Relaxed point defects in YZrTi2Si2 (P4/nmm)

Each is one defect in a periodic cell, named by the atoms that it adds and removes. Nearby atoms may have rearranged, and its site needn't be the most stable one. Unless it was free, the lattice is the bulk crystal's, which may come from another functional.

One interstitial He atom (HeSi8Ti8Y4Zr4, net moment 4.2 μB), relaxed in r2SCAN with the lattice free:
25
Lattice="-3.9057 -3.9057 0 -3.9056 0 15.2048 -0.0001 0 -30.4095" pbc="T T T"
Y -3.007 -2.891 -29.119
Si -0.992 -0.939 -28.197
Si -2.941 -2.891 -24.516
Zr -0.992 -0.936 -23.817
Zr -2.943 -2.891 -21.697
Si -0.992 -0.934 -20.999
Ti -4.897 -2.891 -19.111
Ti -2.945 -0.938 -19.143
Si -2.946 -2.891 -17.318
He -4.897 -2.891 -15.155
Si -0.992 -0.937 -12.992
Ti -4.897 -2.891 -11.199
Ti -2.945 -0.938 -11.167
Si -2.949 -2.891 -9.311
Zr -0.992 -0.94 -8.612
Zr -2.947 -2.891 -6.493
Si -0.992 -0.942 -5.794
Ti -4.897 -2.891 -3.937
Ti -2.945 -0.938 -3.938
Si -2.943 -2.891 -2.113
Y -4.897 -1 -1.191
Y -0.992 -0.876 -1.191
Y -6.788 -2.891 1.29
Ti -4.897 -2.891 4.036
Ti -2.945 -0.938 4.038
